Relaxed structures: R3m ZrCl2(0001) on Fm-3m BaS(100)

12 cells of ZrCl2(0001) on 6 of BaS(100), with [1-210] along [01-3]; the film is strained by +4.8% and −2.1% in the plane and −0.4% along its normal. The learned potential PET-MAD placed the film on the substrate, for up to three pairs of terminations. DFT then relaxed up to 6 Å on each side of the interface, with the rest of the substrate held and the rest of the film rigid, and the same atoms of each slab alone.

The interface (36 Ba, 96 Cl, 36 S and 48 Zr atoms), relaxed in r2SCAN+rVV10:
216
Lattice="4.517 9.034 0 -9.034 9.034 0 0 0 56" pbc="T T F"
S 0.002 0.002 6.998
Ba -2.255 2.259 6.992
S -4.515 4.519 6.998
S 0.002 4.519 6.998
Ba -6.772 6.776 6.992
Ba -2.255 6.776 6.992
Ba 2.262 6.776 6.992
S -4.515 9.036 6.998
S 0.002 9.036 6.998
Ba -6.772 11.293 6.992
Ba -2.255 11.293 6.992
S -4.515 13.553 6.998
S -2.257 2.264 10.124
Ba -4.513 4.521 10.132
Ba 0.004 4.521 10.132
S -6.774 6.781 10.124
S -2.257 6.781 10.124
S 2.26 6.781 10.124
Ba -9.03 9.038 10.132
Ba -4.513 9.038 10.132
Ba 0.004 9.038 10.132
S -6.774 11.298 10.124
S -2.257 11.298 10.124
Ba -4.513 13.555 10.132
S 0 0 13.34
Ba -2.258 2.258 13.34
S -4.517 4.517 13.34
S 0 4.517 13.34
Ba -6.776 6.775 13.34
Ba -2.259 6.775 13.34
Ba 2.259 6.775 13.34
S -4.517 9.034 13.34
S 0 9.034 13.34
Ba -6.776 11.293 13.34
Ba -2.259 11.292 13.34
S -4.517 13.551 13.34
Ba 0 0 16.534
S -2.258 2.258 16.534
Ba -4.517 4.517 16.534
Ba 0 4.517 16.534
S -6.776 6.775 16.534
S -2.259 6.775 16.534
S 2.259 6.775 16.534
Ba -4.517 9.034 16.534
Ba 0 9.034 16.534
S -6.776 11.293 16.534
S -2.259 11.292 16.534
Ba -4.517 13.551 16.534
Ba -2.252 2.259 19.74
S -4.516 4.516 19.747
Ba -2.259 6.776 19.744
Ba 2.258 6.775 19.743
S 0 9.035 19.743
Ba -6.782 11.291 19.745
Ba -2.262 11.291 19.73
S -4.52 13.55 19.746
Ba -2.261 15.809 19.743
S -0.001 4.52 19.764
S -4.52 9.033 19.755
S 4.517 9.031 19.762
S -2.245 2.259 22.872
Ba -4.514 4.516 22.884
Ba -0.002 4.521 22.922
S -2.262 6.785 22.884
S 2.256 6.779 22.879
Ba -4.525 9.032 22.902
Ba 0.001 9.037 22.877
S -6.788 11.292 22.881
S -2.265 11.292 22.855
Ba -4.524 13.547 22.884
S -2.258 15.795 22.878
Ba -4.516 18.066 22.923
Cl 0.157 2.254 26.272
Cl -1.72 5.243 26.277
Cl 1.668 5.247 26.272
Cl -5.108 5.254 26.278
Cl -6.992 8.285 26.281
Cl -3.603 8.282 26.28
Cl -0.222 8.276 26.278
Cl 3.172 8.28 26.274
Cl -5.47 11.287 26.294
Cl -2.093 11.285 26.331
Cl 1.273 11.288 26.307
Cl -3.978 14.292 26.274
Zr -1.571 3.26 27.984
Zr -3.45 6.277 27.975
Zr -0.064 6.268 27.972
Zr -8.724 9.295 27.98
Zr -5.335 9.293 27.986
Zr -1.95 9.293 27.995
Zr 1.44 9.29 27.983
Zr -7.216 12.297 27.977
Zr -3.825 12.299 27.997
Zr -0.442 12.3 28.006
Zr -5.716 15.313 27.969
Zr -2.323 15.318 27.973
Cl 0.162 2.25 29.676
Cl -5.11 5.274 29.676
Cl -1.719 5.26 29.671
Cl 1.666 5.261 29.668
Cl -6.994 8.273 29.673
Cl -3.607 8.267 29.678
Cl -0.213 8.261 29.673
Cl 3.172 8.269 29.67
Cl -5.489 11.286 29.683
Cl -2.099 11.284 29.7
Cl 1.295 11.279 29.689
Cl -3.983 14.307 29.67
Cl -3.44 4.212 32.708
Cl -0.052 4.212 32.708
Cl -5.322 7.223 32.708
Cl -1.934 7.223 32.708
Cl 1.453 7.223 32.708
Cl -7.204 10.235 32.708
Cl -3.817 10.235 32.708
Cl -0.429 10.235 32.708
Cl 2.959 10.235 32.708
Cl -5.699 13.246 32.708
Cl -2.311 13.246 32.708
Cl -4.193 16.257 32.708
Zr 0.099 2.215 34.408
Zr -5.171 5.226 34.408
Zr -1.783 5.226 34.408
Zr 1.605 5.226 34.408
Zr -7.053 8.237 34.408
Zr -3.665 8.237 34.408
Zr -0.277 8.237 34.408
Zr 3.111 8.237 34.408
Zr -5.547 11.249 34.408
Zr -2.159 11.249 34.408
Zr 1.229 11.249 34.408
Zr -4.041 14.26 34.408
Cl -3.439 4.211 36.109
Cl -0.052 4.211 36.109
Cl -5.322 7.222 36.109
Cl -1.934 7.222 36.109
Cl 1.454 7.222 36.109
Cl -7.204 10.234 36.109
Cl -3.816 10.234 36.109
Cl -0.428 10.234 36.109
Cl 2.96 10.234 36.109
Cl -5.698 13.245 36.109
Cl -2.31 13.245 36.109
Cl -4.192 16.256 36.109
Cl -1.683 3.208 39.154
Cl -3.566 6.22 39.154
Cl -0.178 6.22 39.154
Cl -8.835 9.231 39.154
Cl -5.448 9.231 39.154
Cl -2.06 9.231 39.154
Cl 1.328 9.231 39.154
Cl -7.33 12.242 39.154
Cl -3.942 12.242 39.154
Cl -0.554 12.242 39.154
Cl -5.824 15.254 39.154
Cl -2.436 15.254 39.154
Zr -3.414 4.222 40.854
Zr -0.026 4.222 40.854
Zr -5.296 7.234 40.854
Zr -1.908 7.234 40.854
Zr 1.48 7.234 40.854
Zr -7.178 10.245 40.854
Zr -3.79 10.245 40.854
Zr -0.403 10.245 40.854
Zr 2.985 10.245 40.854
Zr -5.672 13.256 40.854
Zr -2.285 13.256 40.854
Zr -4.167 16.268 40.854
Cl -1.683 3.207 42.554
Cl -3.565 6.218 42.554
Cl -0.177 6.218 42.554
Cl -8.835 9.23 42.554
Cl -5.447 9.23 42.554
Cl -2.059 9.23 42.554
Cl 1.329 9.23 42.554
Cl -7.329 12.241 42.554
Cl -3.941 12.241 42.554
Cl -0.554 12.241 42.554
Cl -5.823 15.252 42.554
Cl -2.436 15.252 42.554
Cl 0.025 2.181 45.575
Cl -1.857 5.192 45.575
Cl 1.531 5.192 45.575
Cl -7.126 8.203 45.575
Cl -3.739 8.203 45.575
Cl -0.351 8.203 45.575
Cl 3.037 8.203 45.575
Cl -5.621 11.215 45.575
Cl -2.233 11.215 45.575
Cl 1.155 11.215 45.575
Cl -4.115 14.226 45.575
Cl -0.728 14.226 45.575
Zr -1.707 3.195 47.274
Zr -3.589 6.206 47.274
Zr -0.201 6.206 47.274
Zr -8.859 9.218 47.274
Zr -5.471 9.218 47.274
Zr -2.083 9.218 47.274
Zr 1.304 9.218 47.274
Zr -7.353 12.229 47.274
Zr -3.966 12.229 47.274
Zr -0.578 12.229 47.274
Zr -5.848 15.24 47.274
Zr -2.46 15.24 47.274
Cl 0.024 2.177 48.977
Cl -1.858 5.188 48.977
Cl 1.53 5.188 48.977
Cl -7.128 8.199 48.977
Cl -3.74 8.199 48.977
Cl -0.353 8.199 48.977
Cl 3.035 8.199 48.977
Cl -5.622 11.211 48.977
Cl -2.235 11.211 48.977
Cl 1.153 11.211 48.977
Cl -4.117 14.222 48.977
Cl -0.729 14.222 48.977

The strained slab of R3m ZrCl2(0001) alone (96 Cl and 48 Zr atoms), relaxed in r2SCAN+rVV10:
144
Lattice="4.517 9.034 0 -9.034 9.034 0 0 0 35.84" pbc="T T F"
Cl 0.165 2.251 6.58
Cl -5.104 5.262 6.58
Cl -1.718 5.263 6.579
Cl 1.671 5.262 6.58
Cl -6.987 8.274 6.579
Cl -3.599 8.273 6.58
Cl -0.212 8.274 6.58
Cl 3.176 8.273 6.58
Cl -5.482 11.285 6.58
Cl -2.093 11.285 6.58
Cl 1.294 11.285 6.58
Cl -3.976 14.296 6.58
Zr -1.567 3.268 8.276
Zr -3.449 6.278 8.277
Zr -0.061 6.278 8.276
Zr -8.718 9.289 8.277
Zr -5.331 9.29 8.277
Zr -1.944 9.291 8.277
Zr 1.444 9.289 8.277
Zr -7.214 12.302 8.277
Zr -3.825 12.3 8.277
Zr -0.437 12.301 8.277
Zr -5.707 15.314 8.277
Zr -2.32 15.314 8.276
Cl 0.165 2.251 9.971
Cl -5.106 5.263 9.971
Cl -1.716 5.263 9.971
Cl 1.671 5.263 9.971
Cl -6.987 8.273 9.971
Cl -3.599 8.274 9.971
Cl -0.212 8.274 9.971
Cl 3.176 8.274 9.971
Cl -5.481 11.285 9.971
Cl -2.094 11.285 9.971
Cl 1.295 11.285 9.971
Cl -3.975 14.297 9.971
Cl -3.388 4.235 13.001
Cl -0.001 4.235 13.001
Cl -5.27 7.247 13.001
Cl -1.883 7.247 13.001
Cl 1.505 7.247 13.001
Cl -7.152 10.258 13.001
Cl -3.765 10.258 13.001
Cl -0.377 10.258 13.001
Cl 3.011 10.258 13.001
Cl -5.647 13.269 13.001
Cl -2.259 13.269 13.001
Cl -4.141 16.281 13.001
Zr 0.151 2.238 14.701
Zr -5.119 5.249 14.701
Zr -1.731 5.249 14.701
Zr 1.657 5.249 14.701
Zr -7.001 8.261 14.701
Zr -3.613 8.261 14.701
Zr -0.225 8.261 14.701
Zr 3.163 8.261 14.701
Zr -5.495 11.272 14.701
Zr -2.107 11.272 14.701
Zr 1.28 11.272 14.701
Zr -3.989 14.283 14.701
Cl -3.388 4.234 16.401
Cl 0 4.234 16.401
Cl -5.27 7.246 16.401
Cl -1.882 7.246 16.401
Cl 1.506 7.246 16.401
Cl -7.152 10.257 16.401
Cl -3.764 10.257 16.401
Cl -0.376 10.257 16.401
Cl 3.012 10.257 16.401
Cl -5.646 13.268 16.401
Cl -2.258 13.268 16.401
Cl -4.14 16.28 16.401
Cl -1.632 3.232 19.447
Cl -3.514 6.243 19.447
Cl -0.126 6.243 19.447
Cl -8.784 9.254 19.447
Cl -5.396 9.254 19.447
Cl -2.008 9.254 19.447
Cl 1.38 9.254 19.447
Cl -7.278 12.265 19.447
Cl -3.89 12.265 19.447
Cl -0.502 12.265 19.447
Cl -5.772 15.277 19.447
Cl -2.384 15.277 19.447
Zr -3.362 4.245 21.147
Zr 0.026 4.245 21.147
Zr -5.244 7.257 21.147
Zr -1.856 7.257 21.147
Zr 1.531 7.257 21.147
Zr -7.126 10.268 21.147
Zr -3.738 10.268 21.147
Zr -0.351 10.268 21.147
Zr 3.037 10.268 21.147
Zr -5.62 13.28 21.147
Zr -2.233 13.28 21.147
Zr -4.115 16.291 21.147
Cl -1.631 3.23 22.847
Cl -3.513 6.242 22.847
Cl -0.125 6.242 22.847
Cl -8.783 9.253 22.847
Cl -5.395 9.253 22.847
Cl -2.007 9.253 22.847
Cl 1.38 9.253 22.847
Cl -7.277 12.264 22.847
Cl -3.889 12.264 22.847
Cl -0.502 12.264 22.847
Cl -5.772 15.276 22.847
Cl -2.384 15.276 22.847
Cl 0.077 2.204 25.868
Cl -5.193 5.215 25.868
Cl -1.805 5.215 25.868
Cl 1.583 5.215 25.868
Cl -7.075 8.227 25.868
Cl -3.687 8.227 25.868
Cl -0.299 8.227 25.868
Cl 3.089 8.227 25.868
Cl -5.569 11.238 25.868
Cl -2.181 11.238 25.868
Cl 1.207 11.238 25.868
Cl -4.063 14.249 25.868
Zr -1.655 3.218 27.567
Zr -3.537 6.23 27.567
Zr -0.149 6.23 27.567
Zr -8.807 9.241 27.567
Zr -5.419 9.241 27.567
Zr -2.031 9.241 27.567
Zr 1.356 9.241 27.567
Zr -7.301 12.252 27.567
Zr -3.914 12.252 27.567
Zr -0.526 12.252 27.567
Zr -5.796 15.264 27.567
Zr -2.408 15.264 27.567
Cl 0.076 2.2 29.27
Cl -5.194 5.211 29.27
Cl -1.806 5.211 29.27
Cl 1.581 5.211 29.27
Cl -7.076 8.223 29.27
Cl -3.688 8.223 29.27
Cl -0.301 8.223 29.27
Cl 3.087 8.223 29.27
Cl -5.571 11.234 29.27
Cl -2.183 11.234 29.27
Cl 1.205 11.234 29.27
Cl -4.065 14.245 29.27
